Relaxed structures: Pnma Sr2Sn(101) on P21/c HfO2(10-1)

1 cell of Sr2Sn(101) on 2 of HfO2(10-1), with [010] along [010]; the film is strained by +2.2% and −3.4% in the plane and +1.1% along its normal. The learned potential PET-MAD placed the film on the substrate, for up to three pairs of terminations. DFT then relaxed up to 6 Å on each side of the interface, with the rest of the substrate held and the rest of the film rigid, and the same atoms of each slab alone.

The interface (40 Hf, 80 O, 16 Sn and 32 Sr atoms), relaxed in r2SCAN+rVV10:
168
Lattice="5.1704 0 0 0 13.4022 0 0 0 60.48" pbc="T T F"
O 4.761 5.865 7.382
O 4.761 12.566 7.382
Hf 4.998 0.942 8.319
O 3.947 2.889 8.289
Hf 4.998 7.643 8.319
O 3.947 9.59 8.289
O 1.231 2.549 8.503
O 1.231 9.25 8.503
Hf 0.091 4.399 8.697
Hf 0.091 11.1 8.697
O 0.968 6.367 9.341
O 0.968 13.069 9.341
O 3.497 0.722 9.549
O 3.497 7.423 9.549
Hf 2.743 2.687 9.988
Hf 2.743 9.388 9.988
O 3.851 4.677 10.192
O 3.851 11.378 10.192
O 1.332 4.205 10.53
O 1.332 10.906 10.53
Hf 2.378 6.146 10.742
Hf 2.378 12.847 10.742
O 1.713 1.393 11.269
O 1.713 8.094 11.269
O 4.292 2.514 11.463
O 4.292 9.215 11.463
Hf 4.954 4.398 12.106
Hf 4.954 11.099 12.106
O 3.93 6.389 12.259
O 3.93 13.091 12.259
O 1.254 5.922 12.527
O 1.254 12.623 12.527
Hf 0.209 1.22 12.634
Hf 0.209 7.921 12.634
O 0.848 3.136 13.298
O 0.848 9.838 13.298
O 3.433 4.235 13.461
O 3.433 10.936 13.461
Hf 2.799 6.173 14.095
Hf 2.799 12.874 14.095
O 3.837 1.446 14.236
O 3.837 8.147 14.236
O 1.334 0.967 14.498
O 1.334 7.668 14.498
Hf 2.371 2.941 14.638
Hf 2.371 9.642 14.638
O 1.737 4.879 15.273
O 1.737 11.58 15.273
O 4.323 5.977 15.435
O 4.323 12.678 15.435
Hf 4.956 1.214 16.07
Hf 4.956 7.915 16.07
O 3.919 3.188 16.21
O 3.919 9.889 16.21
O 1.252 2.709 16.473
O 1.252 9.41 16.473
Hf 0.214 4.683 16.613
Hf 0.214 11.384 16.613
O 0.848 6.621 17.247
O 0.848 13.322 17.247
O 3.433 1.018 17.41
O 3.433 7.72 17.41
Hf 2.799 2.956 18.044
Hf 2.799 9.657 18.044
O 3.837 4.93 18.185
O 3.837 11.631 18.185
O 1.334 4.452 18.447
O 1.334 11.153 18.447
Hf 2.371 6.426 18.587
Hf 2.371 13.127 18.587
O 1.737 1.662 19.222
O 1.737 8.363 19.222
O 4.323 2.761 19.384
O 4.323 9.462 19.384
Hf 4.956 4.698 20.019
Hf 4.956 11.399 20.019
O 3.919 6.673 20.159
O 3.919 13.374 20.159
O 1.252 6.194 20.422
O 1.252 12.895 20.422
Hf 0.214 1.467 20.562
Hf 0.214 8.168 20.562
O 0.848 3.404 21.196
O 0.848 10.105 21.196
O 3.433 4.503 21.359
O 3.433 11.204 21.359
Hf 2.777 6.442 22.027
Hf 2.793 13.122 21.995
O 3.839 1.704 22.108
O 3.845 8.403 22.179
O 1.348 1.243 22.385
O 1.321 7.936 22.414
Hf 2.377 3.229 22.511
Hf 2.368 9.915 22.558
O 1.655 5.113 23.115
O 1.702 11.842 23.16
O 4.28 12.97 23.389
O 4.15 6.285 23.551
Hf 4.986 1.504 23.898
O 3.928 3.438 24.049
Hf 4.958 8.182 24.057
O 3.884 10.121 24.181
O 1.287 2.962 24.411
O 1.269 9.675 24.417
Hf 0.205 4.969 24.606
Hf 0.177 11.642 24.564
O 0.945 0.253 25.085
O 0.985 6.851 25.052
O 3.665 1.348 25.418
O 3.786 8.088 25.751
Hf 2.741 3.243 25.875
Hf 2.665 9.922 26.069
O 3.895 11.924 26.115
O 3.933 4.906 26.205
O 1.4 4.716 26.318
O 1.364 11.509 26.275
Hf 2.476 13.399 26.305
Hf 2.466 6.666 26.486
O 1.612 8.542 26.974
O 2.152 1.877 27.312
Sr 0.026 12.158 28.248
Sr 0.152 4.467 28.469
Sr 0.259 8.43 28.965
Sn 2.752 6.324 29.322
Sr 2.591 1.448 29.665
Sn 2.692 10.98 29.654
Sn 0.05 1.998 31.592
Sr 2.672 4.733 32.018
Sr 2.694 8.517 32.221
Sr 0.088 11.68 32.202
Sn 0.097 6.787 33.361
Sr 2.663 0.942 33.492
Sr 0.078 3.756 34.546
Sn 2.666 11.306 34.893
Sr 0.078 9.331 35.491
Sr 2.664 6.396 35.957
Sr 0.081 13.344 36.262
Sn 2.664 2.812 36.37
Sn 0.077 7.374 38.185
Sr 2.665 10.245 38.294
Sr 0.078 3.79 38.596
Sr 2.665 0.853 39.062
Sn 0.077 12.282 39.664
Sr 2.663 6.427 40.008
Sr 0.078 9.241 41.062
Sn 2.666 3.389 41.408
Sr 0.078 1.414 42.007
Sr 2.664 11.881 42.473
Sr 0.081 5.427 42.778
Sn 2.664 8.297 42.885
Sn 0.077 12.86 44.7
Sr 2.665 2.328 44.809
Sr 0.078 9.275 45.111
Sr 2.665 6.338 45.577
Sn 0.077 4.365 46.18
Sr 2.663 11.912 46.524
Sr 0.078 1.324 47.578
Sn 2.666 8.874 47.924
Sr 0.079 7 48.643
Sr 2.666 4.001 48.977
Sr 0.083 10.918 49.344
Sn 2.666 0.328 49.483
Sn 0.08 4.831 51.253
Sr 0.081 1.285 51.373
Sr 2.668 7.843 51.584
Sn 0.083 9.812 52.394
Sr 2.669 11.716 52.68
Sr 2.664 3.911 53.047

The strained slab of Pnma Sr2Sn(101) alone (16 Sn and 32 Sr atoms), relaxed in r2SCAN+rVV10:
48
Lattice="5.1704 0 0 0 13.4022 0 0 0 38.4" pbc="T T F"
Sr 0.107 11.726 6.707
Sr 0.108 4.034 7.098
Sn 2.693 5.921 7.37
Sr 0.108 7.873 8.226
Sr 2.692 1.07 8.382
Sn 2.692 10.944 8.498
Sn 0.107 1.998 10.234
Sr 2.693 4.812 10.414
Sr 0.107 11.771 10.776
Sr 2.693 8.757 11.125
Sn 0.107 6.865 11.889
Sr 2.691 1.001 12.146
Sr 0.107 3.816 13.2
Sn 2.694 11.365 13.547
Sr 0.107 9.39 14.145
Sr 2.692 6.455 14.611
Sr 0.11 0.001 14.916
Sn 2.693 2.872 15.024
Sn 0.106 7.434 16.839
Sr 2.694 10.304 16.948
Sr 0.107 3.849 17.25
Sr 2.694 0.913 17.716
Sn 0.106 12.341 18.318
Sr 2.691 6.487 18.662
Sr 0.107 9.301 19.716
Sn 2.694 3.448 20.062
Sr 0.107 1.473 20.661
Sr 2.692 11.941 21.127
Sr 0.11 5.486 21.432
Sn 2.693 8.357 21.54
Sn 0.106 12.919 23.354
Sr 2.694 2.387 23.463
Sr 0.107 9.334 23.765
Sr 2.694 6.398 24.231
Sn 0.106 4.424 24.834
Sr 2.691 11.972 25.178
Sr 0.107 1.383 26.232
Sn 2.694 8.933 26.578
Sr 0.108 7.06 27.297
Sr 2.695 4.061 27.631
Sr 0.111 10.977 27.998
Sn 2.695 0.387 28.137
Sn 0.109 4.89 29.907
Sr 0.11 1.344 30.027
Sr 2.696 7.902 30.238
Sn 0.112 9.871 31.048
Sr 2.698 11.775 31.334
Sr 2.693 3.971 31.701

The interface (40 Hf, 80 O, 16 Sn and 32 Sr atoms), relaxed in r2SCAN+rVV10:
168
Lattice="5.1704 0 0 0 13.4022 0 0 0 60.48" pbc="T T F"
O 4.761 5.865 7.548
O 4.761 12.566 7.548
Hf 4.998 0.942 8.485
O 3.947 2.889 8.455
Hf 4.998 7.643 8.485
O 3.947 9.59 8.455
O 1.231 2.549 8.669
O 1.231 9.25 8.669
Hf 0.091 4.399 8.863
Hf 0.091 11.1 8.863
O 0.968 6.367 9.507
O 0.968 13.069 9.507
O 3.497 0.722 9.715
O 3.497 7.423 9.715
Hf 2.743 2.687 10.154
Hf 2.743 9.388 10.154
O 3.851 4.677 10.358
O 3.851 11.378 10.358
O 1.332 4.205 10.696
O 1.332 10.906 10.696
Hf 2.378 6.146 10.908
Hf 2.378 12.847 10.908
O 1.713 1.393 11.436
O 1.713 8.094 11.436
O 4.292 2.514 11.629
O 4.292 9.215 11.629
Hf 4.954 4.398 12.273
Hf 4.954 11.099 12.273
O 3.93 6.389 12.425
O 3.93 13.091 12.425
O 1.254 5.922 12.694
O 1.254 12.623 12.694
Hf 0.209 1.22 12.8
Hf 0.209 7.921 12.8
O 0.848 3.136 13.465
O 0.848 9.838 13.465
O 3.433 4.235 13.627
O 3.433 10.936 13.627
Hf 2.799 6.173 14.262
Hf 2.799 12.874 14.262
O 3.837 1.446 14.402
O 3.837 8.147 14.402
O 1.334 0.967 14.664
O 1.334 7.668 14.664
Hf 2.371 2.941 14.805
Hf 2.371 9.642 14.805
O 1.737 4.879 15.439
O 1.737 11.58 15.439
O 4.323 5.977 15.602
O 4.323 12.678 15.602
Hf 4.956 1.214 16.236
Hf 4.956 7.915 16.236
O 3.919 3.188 16.376
O 3.919 9.889 16.376
O 1.252 2.709 16.639
O 1.252 9.41 16.639
Hf 0.214 4.683 16.779
Hf 0.214 11.384 16.779
O 0.848 6.621 17.413
O 0.848 13.322 17.413
O 3.433 1.018 17.576
O 3.433 7.72 17.576
Hf 2.799 2.956 18.21
Hf 2.799 9.657 18.21
O 3.837 4.93 18.351
O 3.837 11.631 18.351
O 1.334 4.452 18.613
O 1.334 11.153 18.613
Hf 2.371 6.426 18.754
Hf 2.371 13.127 18.754
O 1.737 1.662 19.388
O 1.737 8.363 19.388
O 4.323 2.761 19.551
O 4.323 9.462 19.551
Hf 4.956 4.698 20.185
Hf 4.956 11.399 20.185
O 3.919 6.673 20.325
O 3.919 13.374 20.325
O 1.252 6.194 20.588
O 1.252 12.895 20.588
Hf 0.214 1.467 20.728
Hf 0.214 8.168 20.728
O 0.848 3.404 21.362
O 0.848 10.105 21.362
O 3.433 4.503 21.525
O 3.433 11.204 21.525
Hf 2.789 6.44 22.164
Hf 2.782 13.124 22.199
O 3.851 1.664 22.332
O 3.832 8.436 22.282
O 1.324 1.218 22.566
O 1.342 7.959 22.57
Hf 2.382 3.208 22.683
Hf 2.365 9.925 22.696
O 1.741 5.133 23.326
O 1.645 11.815 23.298
O 4.335 6.286 23.467
O 4.152 12.982 23.769
Hf 4.951 8.19 24.118
Hf 4.987 1.462 24.196
O 3.922 3.356 24.277
O 3.927 10.164 24.262
O 1.298 2.948 24.527
O 1.262 9.689 24.619
Hf 0.166 4.963 24.696
Hf 0.221 11.67 24.823
O 1.079 0.163 25.218
O 0.886 6.944 25.292
O 3.538 8.006 25.55
O 3.903 1.401 25.977
O 3.742 5.203 26.023
Hf 2.683 3.323 26.069
Hf 2.729 9.937 26.058
O 1.279 4.736 26.385
O 3.943 11.646 26.459
Hf 2.393 6.6 26.573
O 1.419 11.471 26.557
Hf 2.5 0.038 26.671
O 1.738 1.874 27.12
O 2.166 8.658 27.504
Sr 0.135 2.311 28.701
Sr 0.112 11.403 28.677
Sn 2.771 4.942 29.17
Sr 2.665 8.279 29.744
Sn 2.675 13.249 29.828
Sr 0.174 5.699 30.837
Sr 2.718 2.824 31.611
Sn 0.123 8.854 31.958
Sr 2.715 10.906 32.329
Sr 0.139 0.233 32.932
Sr 2.735 6.741 33.377
Sn 0.135 3.68 33.504
Sn 2.718 12.626 35.193
Sr 0.136 9.756 35.302
Sr 2.719 2.809 35.604
Sr 0.136 5.745 36.07
Sn 2.719 7.718 36.672
Sr 0.134 0.171 37.016
Sr 2.72 10.759 38.07
Sn 0.137 3.209 38.416
Sr 2.72 5.184 39.015
Sr 0.135 8.119 39.481
Sr 2.723 1.171 39.786
Sn 0.135 11.703 39.894
Sn 2.718 7.141 41.709
Sr 0.136 4.271 41.818
Sr 2.719 10.726 42.12
Sr 0.136 0.26 42.586
Sn 2.719 2.233 43.188
Sr 0.134 8.088 43.532
Sr 2.72 5.274 44.586
Sn 0.137 11.127 44.932
Sr 2.72 13.101 45.53
Sr 0.135 2.634 45.997
Sr 2.723 9.089 46.302
Sn 0.135 6.218 46.409
Sn 2.718 1.656 48.224
Sr 0.138 12.241 48.399
Sr 2.719 5.182 48.677
Sr 0.135 8.095 49.229
Sn 2.719 10.095 49.944
Sr 0.134 2.601 49.999
Sr 2.719 13.254 51.087
Sn 0.134 5.546 51.476
Sr 2.719 7.358 52.258
Sr 0.128 10.798 52.356
Sn 0.136 0.765 52.733
Sr 2.725 3.231 52.927

The strained slab of Pnma Sr2Sn(101) alone (16 Sn and 32 Sr atoms), relaxed in r2SCAN+rVV10:
48
Lattice="5.1704 0 0 0 13.4022 0 0 0 38.4" pbc="T T F"
Sr 0.078 2.299 7.05
Sn 2.661 4.695 7.33
Sr 2.66 8.035 7.734
Sr 0.072 11.531 7.769
Sn 2.656 13.349 8.495
Sr 0.075 5.593 8.995
Sr 2.661 2.867 10.026
Sn 0.074 8.788 10.056
Sr 2.659 10.799 10.761
Sr 0.075 0.304 11.35
Sr 2.661 6.653 11.634
Sn 0.076 3.797 11.882
Sn 2.66 12.662 13.576
Sr 0.077 9.791 13.685
Sr 2.661 2.844 13.987
Sr 0.077 5.78 14.453
Sn 2.66 7.754 15.056
Sr 0.075 0.206 15.399
Sr 2.661 10.795 16.453
Sn 0.078 3.245 16.8
Sr 2.661 5.22 17.398
Sr 0.076 8.155 17.864
Sr 2.664 1.207 18.169
Sn 0.077 11.739 18.277
Sn 2.66 7.176 20.092
Sr 0.077 4.306 20.201
Sr 2.661 10.761 20.503
Sr 0.077 0.295 20.969
Sn 2.66 2.269 21.571
Sr 0.075 8.124 21.915
Sr 2.661 5.309 22.969
Sn 0.078 11.162 23.315
Sr 2.661 13.137 23.914
Sr 0.076 2.67 24.38
Sr 2.664 9.124 24.685
Sn 0.077 6.253 24.793
Sn 2.66 1.691 26.607
Sr 0.079 12.276 26.783
Sr 2.661 5.218 27.06
Sr 0.076 8.131 27.613
Sn 2.66 10.131 28.328
Sr 0.075 2.637 28.382
Sr 2.66 13.289 29.471
Sn 0.075 5.582 29.859
Sr 2.66 7.393 30.641
Sr 0.069 10.833 30.739
Sn 0.077 0.8 31.116
Sr 2.666 3.267 31.311
